Relaxed structures from a DFT study of Sb on Ge's site at the 90° Shockley partial in Ge (Fd-3m)

They can include metastable forms and reference structures, such as a clean host or a free molecule. Learned potentials proposed many of the starting structures, and made any amorphous part.

The defect in the dipole's cell (Ge575Sb, charge -1), relaxed in r2SCAN:
576
Lattice="19.6782 -19.7375 0.0104 21.9969 19.7375 -0.0297 0 0 16.0607" pbc="T T T"
Ge 20.511 -16.855 0.024
Ge 22.791 -16.018 0.019
Ge 22.696 -13.562 0.016
Ge 15.743 -13.55 0.023
Ge 18.061 -12.729 0.023
Ge 24.974 -12.698 0.011
Ge 11.011 -10.294 0.018
Ge 18.024 -10.263 0.017
Ge 24.942 -10.257 0.007
Ge 20.346 -9.447 0.014
Ge 20.373 -6.986 0.012
Ge 27.252 -7.008 -0.003
Ge 15.729 -6.155 0.006
Ge 22.697 -6.164 0.008
Ge 29.558 -6.217 0.019
Ge 8.614 -6.142 0.006
Ge 29.57 -3.778 0.024
Ge 15.831 -3.686 0.003
Ge 22.801 -3.703 0.007
Ge 3.829 -2.878 0.018
Ge 18.203 -2.877 0.004
Ge 25.132 -2.879 -0.003
Ge 18.523 -0.426 0.006
Ge 1.137 0.417 0.038
Ge 7.676 2.917 -0.004
Ge 21.155 2.869 -0.006
Ge 35.533 2.867 0.005
Ge 14.361 3.018 0.013
Ge 30.623 3.587 0.041
Ge 23.501 3.701 -0.006
Ge 37.844 3.725 0.007
Ge 16.664 3.763 -0.001
Ge 30.654 6.09 0.012
Ge 16.724 6.199 0.002
Ge 23.614 6.162 -0.008
Ge 33.002 6.937 -0.002
Ge 19.03 7.003 -0.006
Ge 25.956 6.972 -0.004
Ge 25.986 9.442 -0.008
Ge 12.158 9.453 -0.015
Ge 19.05 9.451 -0.002
Ge 14.458 10.249 0.02
Ge 21.353 10.278 -0.011
Ge 28.317 10.264 0.004
Ge 21.319 12.734 -0.013
Ge 28.292 12.741 -0.012
Ge 16.722 13.492 -0.018
Ge 23.623 13.562 -0.015
Ge 23.524 16.023 -0.013
Ge 18.902 16.829 -0.01
Ge 31.881 -3.037 0.138
Ge 3.501 -0.415 0.085
Ge 7.953 0.451 0.07
Ge 14.43 12.681 0.053
Ge 13.928 0.64 0.27
Ge 32.27 -0.662 0.581
Ge 11.607 0.649 1.299
Sb 34.722 -0.574 1.787
Ge 11.045 3 1.838
Ge 12.197 -6.079 1.945
Ge 12.234 -3.576 1.87
Ge 24.338 0.407 1.937
Ge 8.717 7.063 1.938
Ge 17.054 -16.844 2.036
Ge 19.349 -16.011 2.034
Ge 19.238 -13.554 2.028
Ge 26.126 -13.528 2.003
Ge 14.513 -12.782 2.031
Ge 21.541 -12.732 2.023
Ge 14.506 -10.288 2.014
Ge 21.502 -10.276 2.018
Ge 28.373 -10.254 1.984
Ge 16.844 -9.456 2.027
Ge 30.688 -9.506 2.002
Ge 9.84 -9.434 2.027
Ge 23.804 -9.443 2.018
Ge 30.671 -7.09 2.01
Ge 16.876 -6.977 2.025
Ge 23.826 -6.993 2.016
Ge 9.845 -6.926 2.009
Ge 19.22 -6.166 2.022
Ge 26.134 -6.177 2.008
Ge 5.033 -3.689 2.031
Ge 19.325 -3.7 2.022
Ge 26.222 -3.726 2.008
Ge 35.216 -3.137 2.018
Ge 21.673 -2.874 2.012
Ge 28.531 -2.923 2.046
Ge 7.353 -2.827 2.041
Ge 14.676 -2.814 1.991
Ge 28.768 -0.461 1.966
Ge 21.967 -0.42 1.988
Ge 17.494 0.425 2.037
Ge 39.381 0.43 2
Ge 4.27 2.886 2.019
Ge 17.723 2.881 2.01
Ge 24.659 2.859 1.988
Ge 34.177 3.534 2.018
Ge 27.053 3.644 1.987
Ge 20.044 3.704 2.006
Ge 6.513 3.768 1.982
Ge 13.274 3.897 1.994
Ge 27.133 6.126 1.991
Ge 34.173 6.061 2.001
Ge 20.151 6.161 2.001
Ge 13.301 6.301 2.008
Ge 29.493 6.925 2.036
Ge 15.611 7.033 2.01
Ge 22.47 6.993 2
Ge 29.51 9.429 2.007
Ge 15.612 9.46 2.023
Ge 22.503 9.455 2
Ge 17.905 10.276 2.006
Ge 24.824 10.278 1.998
Ge 17.87 12.719 2.006
Ge 24.799 12.745 1.996
Ge 20.158 13.548 1.999
Ge 27.118 13.58 1.998
Ge 20.059 15.999 1.996
Ge 22.335 16.846 1.995
Ge 22.026 19.308 2.008
Ge 32.959 -6.3 2.099
Ge 15.182 -0.385 2.081
Ge 4.676 0.436 2.09
Ge 31.713 2.762 2.114
Ge 32.917 -3.876 2.162
Ge 7.088 -0.355 2.195
Ge 31.046 0.37 2.424
Ge 11.747 -0.358 3.602
Ge 11.128 -2.763 3.908
Ge 27.645 0.38 3.949
Ge 9.891 3.853 3.86
Ge 9.875 6.275 3.921
Ge 20.519 -16.849 4.041
Ge 22.798 -16.01 4.038
Ge 15.739 -13.565 4.032
Ge 22.694 -13.559 4.03
Ge 18.058 -12.74 4.035
Ge 24.98 -12.729 4.022
Ge 11.01 -10.301 4.028
Ge 18.025 -10.275 4.029
Ge 24.939 -10.286 4.02
Ge 20.346 -9.457 4.027
Ge 27.231 -9.469 4.001
Ge 13.336 -9.425 4.015
Ge 20.374 -6.996 4.023
Ge 27.229 -7.042 4.012
Ge 13.352 -6.921 3.985
Ge 29.54 -6.312 4.016
Ge 22.692 -6.167 4.022
Ge 8.681 -6.057 4.027
Ge 15.713 -6.128 4.031
Ge 29.563 -3.907 4.028
Ge 22.794 -3.711 4.016
Ge 15.788 -3.647 4.035
Ge 8.67 -3.535 4.018
Ge 3.8 -2.885 4.029
Ge 18.182 -2.863 4.033
Ge 25.114 -2.889 4.012
Ge 3.48 -0.422 4.037
Ge 25.337 -0.433 3.987
Ge 38.255 -0.449 3.976
Ge 1.154 0.426 4.02
Ge 20.873 0.415 4.032
Ge 35.894 0.424 4.009
Ge 28.166 2.807 4.028
Ge 14.299 2.908 3.976
Ge 21.168 2.869 4.009
Ge 35.508 2.878 4.012
Ge 7.626 3.015 4.016
Ge 16.61 3.713 4.013
Ge 23.516 3.696 3.999
Ge 37.836 3.708 4.011
Ge 16.703 6.165 4.015
Ge 23.626 6.163 4
Ge 33.002 6.929 4.018
Ge 19.013 6.983 4.007
Ge 25.97 6.977 3.998
Ge 12.162 7.069 4.014
Ge 19.04 9.434 4.008
Ge 12.153 9.487 4.022
Ge 26.005 9.457 3.999
Ge 14.466 10.242 4.04
Ge 21.343 10.268 4.008
Ge 28.341 10.294 4.009
Ge 21.311 12.724 4.007
Ge 28.339 12.789 3.998
Ge 16.722 13.509 4.029
Ge 23.612 13.552 4.002
Ge 23.506 16.009 4.002
Ge 18.914 16.835 4.008
Ge 36.346 -3.785 4.075
Ge 18.502 -0.411 4.084
Ge 14.039 0.449 4.058
Ge 30.651 6.081 4.072
Ge 14.446 12.664 4.077
Ge 31.791 -3.007 4.192
Ge 30.606 3.577 4.154
Ge 8.054 0.627 4.299
Ge 31.237 -0.654 4.719
Ge 10.365 0.638 5.337
Ge 28.913 -0.648 5.751
Ge 10.926 2.979 5.867
Ge 19.231 -13.562 6.046
Ge 26.125 -13.512 6.043
Ge 14.557 -12.737 6.042
Ge 21.535 -12.739 6.041
Ge 14.528 -10.259 6.021
Ge 21.494 -10.283 6.037
Ge 28.384 -10.261 6.003
Ge 23.797 -9.457 6.028
Ge 30.684 -9.464 6.038
Ge 9.838 -9.442 6.037
Ge 16.861 -9.444 6.034
Ge 16.888 -6.975 6.027
Ge 23.813 -7.01 6.029
Ge 30.676 -7.044 6.048
Ge 9.845 -6.937 6.029
Ge 19.23 -6.166 6.03
Ge 26.119 -6.206 6.021
Ge 12.192 -6.087 6.009
Ge 26.176 -3.77 6.022
Ge 5.017 -3.708 6.024
Ge 19.339 -3.706 6.027
Ge 12.219 -3.586 5.979
Ge 28.479 -3.025 6.01
Ge 21.684 -2.876 6.027
Ge 35.17 -2.928 6.048
Ge 7.319 -2.822 6.016
Ge 34.894 -0.466 6.018
Ge 21.98 -0.424 6.034
Ge 24.31 0.422 6.015
Ge 39.389 0.422 5.985
Ge 4.275 2.898 6.033
Ge 17.708 2.872 6.022
Ge 24.638 2.872 6.016
Ge 13.236 3.74 5.994
Ge 20.038 3.697 6.013
Ge 27.011 3.682 6.016
Ge 6.524 3.792 6.044
Ge 13.27 6.185 6.004
Ge 20.147 6.158 6.014
Ge 27.116 6.152 6.016
Ge 34.231 6.154 6.026
Ge 8.734 7.045 5.957
Ge 15.577 6.987 6.024
Ge 22.471 6.982 6.01
Ge 29.47 6.961 6.048
Ge 15.596 9.427 6.042
Ge 22.503 9.444 6.011
Ge 29.5 9.45 6.024
Ge 17.898 10.241 6.019
Ge 24.824 10.264 6.009
Ge 17.874 12.682 6.022
Ge 24.794 12.731 6.005
Ge 20.153 13.55 6.015
Ge 27.11 13.564 6.004
Ge 20.064 16.008 6.022
Ge 22.344 16.849 6.013
Ge 22.065 19.317 6.002
Ge 17.032 -16.854 6.054
Ge 19.334 -16.022 6.051
Ge 32.975 -6.27 6.091
Ge 32.95 -3.849 6.149
Ge 14.63 -2.814 6.067
Ge 6.807 -0.386 6.128
Ge 4.504 0.43 6.072
Ge 17.321 0.429 6.093
Ge 31.993 2.804 6.14
Ge 34.314 3.679 6.056
Ge 14.896 -0.347 6.197
Ge 32.614 0.393 6.439
Ge 10.229 -0.389 7.612
Ge 10.85 -2.8 7.913
Ge 27.94 0.344 7.852
Ge 9.893 3.84 7.908
Ge 22.699 -13.559 8.047
Ge 24.977 -12.693 8.042
Ge 11.008 -10.29 8.049
Ge 18.023 -10.266 8.048
Ge 24.947 -10.252 8.038
Ge 13.344 -9.449 8.031
Ge 20.344 -9.449 8.045
Ge 27.248 -9.436 8.012
Ge 13.375 -6.962 8.002
Ge 20.373 -6.986 8.043
Ge 27.264 -6.997 8.028
Ge 15.728 -6.155 8.037
Ge 22.696 -6.163 8.039
Ge 8.614 -6.142 8.035
Ge 36.327 -3.801 8.025
Ge 8.527 -3.666 8.025
Ge 15.83 -3.686 8.034
Ge 22.801 -3.702 8.038
Ge 18.201 -2.877 8.035
Ge 25.132 -2.878 8.028
Ge 18.521 -0.426 8.037
Ge 25.515 -0.434 7.957
Ge 38.346 -0.436 8.006
Ge 20.853 0.419 8.02
Ge 36.044 0.388 7.971
Ge 28.211 2.812 7.984
Ge 7.676 2.917 8.026
Ge 21.154 2.87 8.024
Ge 14.361 3.017 8.043
Ge 23.5 3.701 8.024
Ge 37.833 3.712 8.046
Ge 16.663 3.763 8.029
Ge 30.652 6.09 8.043
Ge 16.724 6.199 8.032
Ge 23.614 6.162 8.022
Ge 9.867 6.262 7.965
Ge 32.998 6.943 8.03
Ge 12.166 7.034 8.006
Ge 19.03 7.003 8.025
Ge 25.955 6.973 8.026
Ge 25.986 9.443 8.021
Ge 12.16 9.454 8.016
Ge 19.051 9.45 8.03
Ge 21.354 10.278 8.02
Ge 28.317 10.264 8.033
Ge 21.319 12.735 8.021
Ge 28.292 12.741 8.017
Ge 16.721 13.502 8.018
Ge 23.623 13.561 8.016
Ge 23.525 16.022 8.021
Ge 18.897 16.835 8.023
Ge 20.515 -16.854 8.058
Ge 22.794 -16.016 8.051
Ge 15.739 -13.56 8.056
Ge 18.057 -12.733 8.055
Ge 29.571 -6.196 8.05
Ge 29.602 -3.752 8.058
Ge 3.83 -2.878 8.05
Ge 3.507 -0.415 8.121
Ge 1.146 0.417 8.081
Ge 7.953 0.451 8.101
Ge 35.531 2.827 8.056
Ge 30.622 3.588 8.074
Ge 14.459 10.251 8.051
Ge 14.433 12.682 8.087
Ge 31.911 -2.986 8.187
Ge 13.928 0.64 8.3
Ge 32.472 -0.645 8.714
Ge 11.607 0.648 9.329
Ge 34.778 -0.631 9.775
Ge 12.234 -3.575 9.9
Ge 11.045 3 9.868
Ge 26.128 -13.527 10.033
Ge 14.504 -10.291 10.045
Ge 21.502 -10.276 10.048
Ge 28.377 -10.251 10.014
Ge 30.691 -9.499 10.032
Ge 23.804 -9.442 10.048
Ge 30.681 -7.081 10.039
Ge 23.828 -6.992 10.046
Ge 9.845 -6.924 10.039
Ge 26.137 -6.174 10.037
Ge 12.197 -6.078 9.975
Ge 26.227 -3.722 10.037
Ge 35.215 -3.019 10.046
Ge 21.671 -2.874 10.042
Ge 14.676 -2.813 10.021
Ge 28.791 -0.457 9.99
Ge 21.966 -0.42 10.019
Ge 24.337 0.407 9.967
Ge 39.373 0.418 10.037
Ge 4.272 2.886 10.05
Ge 17.723 2.881 10.04
Ge 24.658 2.859 10.017
Ge 34.17 3.54 10.046
Ge 27.051 3.645 10.016
Ge 20.045 3.704 10.036
Ge 6.515 3.769 10.013
Ge 13.274 3.896 10.024
Ge 27.132 6.127 10.022
Ge 34.166 6.061 10.031
Ge 20.152 6.16 10.032
Ge 13.301 6.301 10.038
Ge 15.611 7.032 10.04
Ge 22.47 6.993 10.03
Ge 8.719 7.066 9.968
Ge 29.509 9.432 10.037
Ge 22.503 9.455 10.03
Ge 17.906 10.277 10.036
Ge 24.824 10.278 10.028
Ge 17.868 12.72 10.037
Ge 24.799 12.744 10.027
Ge 20.154 13.553 10.03
Ge 27.118 13.58 10.028
Ge 20.054 16.004 10.028
Ge 22.332 16.846 10.027
Ge 22.022 19.307 10.043
Ge 17.054 -16.855 10.067
Ge 19.347 -16.013 10.066
Ge 19.237 -13.557 10.058
Ge 14.508 -12.786 10.06
Ge 21.54 -12.732 10.053
Ge 16.841 -9.458 10.058
Ge 9.838 -9.43 10.057
Ge 16.874 -6.979 10.055
Ge 32.968 -6.287 10.131
Ge 19.218 -6.167 10.052
Ge 5.033 -3.689 10.062
Ge 19.324 -3.701 10.052
Ge 28.537 -2.917 10.074
Ge 7.354 -2.827 10.071
Ge 15.182 -0.385 10.111
Ge 4.681 0.437 10.124
Ge 17.493 0.425 10.067
Ge 31.711 2.764 10.144
Ge 29.491 6.929 10.065
Ge 15.613 9.458 10.053
Ge 32.953 -3.865 10.188
Ge 7.091 -0.356 10.227
Ge 31.077 0.361 10.431
Ge 11.747 -0.358 11.632
Ge 11.128 -2.763 11.938
Ge 35.757 0.355 11.866
Ge 9.891 3.853 11.89
Ge 24.938 -10.286 12.05
Ge 27.231 -9.469 12.03
Ge 13.335 -9.424 12.045
Ge 27.23 -7.042 12.041
Ge 13.352 -6.921 12.015
Ge 29.54 -6.312 12.043
Ge 22.794 -3.712 12.044
Ge 8.671 -3.535 12.048
Ge 25.113 -2.887 12.039
Ge 25.344 -0.432 12.014
Ge 38.173 -0.441 11.984
Ge 1.155 0.425 12.049
Ge 27.655 0.38 11.971
Ge 35.494 2.829 12.019
Ge 14.299 2.908 12.006
Ge 21.168 2.869 12.04
Ge 7.627 3.015 12.046
Ge 16.61 3.713 12.044
Ge 23.516 3.696 12.029
Ge 37.815 3.688 12.033
Ge 16.703 6.165 12.045
Ge 23.626 6.163 12.031
Ge 9.875 6.275 11.951
Ge 32.998 6.935 12.044
Ge 19.013 6.982 12.038
Ge 25.97 6.977 12.028
Ge 12.162 7.068 12.043
Ge 19.041 9.433 12.037
Ge 26.005 9.457 12.029
Ge 21.343 10.269 12.039
Ge 28.341 10.294 12.04
Ge 21.31 12.726 12.036
Ge 28.339 12.789 12.029
Ge 23.612 13.552 12.033
Ge 23.505 16.009 12.031
Ge 18.898 16.846 12.035
Ge 20.52 -16.85 12.071
Ge 22.798 -16.01 12.068
Ge 15.73 -13.58 12.06
Ge 22.694 -13.56 12.06
Ge 18.05 -12.748 12.063
Ge 24.98 -12.729 12.052
Ge 11.008 -10.297 12.057
Ge 18.021 -10.281 12.058
Ge 20.342 -9.46 12.056
Ge 20.372 -6.999 12.053
Ge 22.691 -6.168 12.051
Ge 8.681 -6.056 12.059
Ge 15.712 -6.127 12.061
Ge 29.565 -3.907 12.054
Ge 36.332 -3.777 12.076
Ge 15.788 -3.646 12.065
Ge 3.8 -2.886 12.06
Ge 18.182 -2.863 12.063
Ge 3.481 -0.423 12.069
Ge 18.502 -0.411 12.114
Ge 14.039 0.449 12.089
Ge 20.873 0.415 12.063
Ge 28.163 2.809 12.057
Ge 30.647 6.087 12.101
Ge 12.152 9.486 12.051
Ge 14.466 10.238 12.069
Ge 14.448 12.658 12.103
Ge 16.717 13.517 12.055
Ge 31.794 -3.009 12.204
Ge 30.597 3.586 12.175
Ge 8.056 0.627 12.33
Ge 31.227 -0.657 12.72
Ge 10.366 0.638 13.368
Ge 28.915 -0.65 13.778
Ge 10.926 2.979 13.898
Ge 14.528 -10.259 14.049
Ge 28.382 -10.263 14.032
Ge 26.116 -6.208 14.049
Ge 12.192 -6.087 14.039
Ge 26.172 -3.771 14.05
Ge 12.22 -3.586 14.009
Ge 28.475 -3.028 14.032
Ge 7.319 -2.823 14.047
Ge 34.877 -0.468 13.977
Ge 24.314 0.422 14.042
Ge 39.361 0.414 13.981
Ge 24.638 2.873 14.047
Ge 13.236 3.74 14.024
Ge 20.039 3.697 14.044
Ge 27.011 3.683 14.046
Ge 13.27 6.185 14.034
Ge 20.147 6.158 14.044
Ge 27.116 6.153 14.046
Ge 34.23 6.154 14.048
Ge 8.733 7.043 13.987
Ge 22.471 6.982 14.04
Ge 22.503 9.444 14.041
Ge 17.897 10.241 14.047
Ge 24.824 10.264 14.039
Ge 17.873 12.682 14.042
Ge 24.794 12.731 14.036
Ge 20.151 13.552 14.043
Ge 27.11 13.563 14.035
Ge 20.06 16.011 14.04
Ge 22.341 16.85 14.04
Ge 22.048 19.317 14.02
Ge 17.027 -16.859 14.074
Ge 19.33 -16.025 14.077
Ge 19.227 -13.564 14.074
Ge 26.124 -13.513 14.073
Ge 14.556 -12.737 14.068
Ge 21.532 -12.741 14.07
Ge 21.492 -10.285 14.066
Ge 23.795 -9.459 14.057
Ge 30.682 -9.468 14.067
Ge 9.838 -9.442 14.068
Ge 16.86 -9.444 14.064
Ge 16.889 -6.975 14.057
Ge 23.811 -7.011 14.058
Ge 30.672 -7.048 14.075
Ge 9.845 -6.936 14.061
Ge 32.973 -6.278 14.115
Ge 19.23 -6.166 14.06
Ge 5.018 -3.709 14.054
Ge 19.339 -3.706 14.056
Ge 21.685 -2.876 14.056
Ge 35.162 -2.93 14.062
Ge 14.631 -2.814 14.098
Ge 21.983 -0.425 14.063
Ge 4.506 0.43 14.101
Ge 17.322 0.429 14.123
Ge 4.275 2.897 14.063
Ge 17.708 2.873 14.053
Ge 34.311 3.68 14.055
Ge 6.524 3.791 14.075
Ge 15.577 6.986 14.055
Ge 29.469 6.963 14.079
Ge 15.596 9.425 14.072
Ge 29.5 9.451 14.055
Ge 32.945 -3.858 14.161
Ge 6.808 -0.386 14.158
Ge 14.896 -0.347 14.227
Ge 31.985 2.817 14.158
Ge 32.603 0.407 14.419
Ge 10.23 -0.389 15.644
Ge 10.85 -2.801 15.943
Ge 27.94 0.343 15.88
Ge 36.088 0.446 15.868
Ge 9.893 3.84 15.939
Ge 27.242 -9.444 16.041
Ge 13.376 -6.962 16.031
Ge 36.335 -3.809 16.026
Ge 25.514 -0.435 15.986
Ge 38.365 -0.441 16.029
Ge 20.856 0.418 16.048
Ge 28.212 2.811 16.014
Ge 9.867 6.261 15.995
Ge 12.166 7.033 16.036
Ge 13.346 -9.449 16.06
Ge 8.528 -3.666 16.055
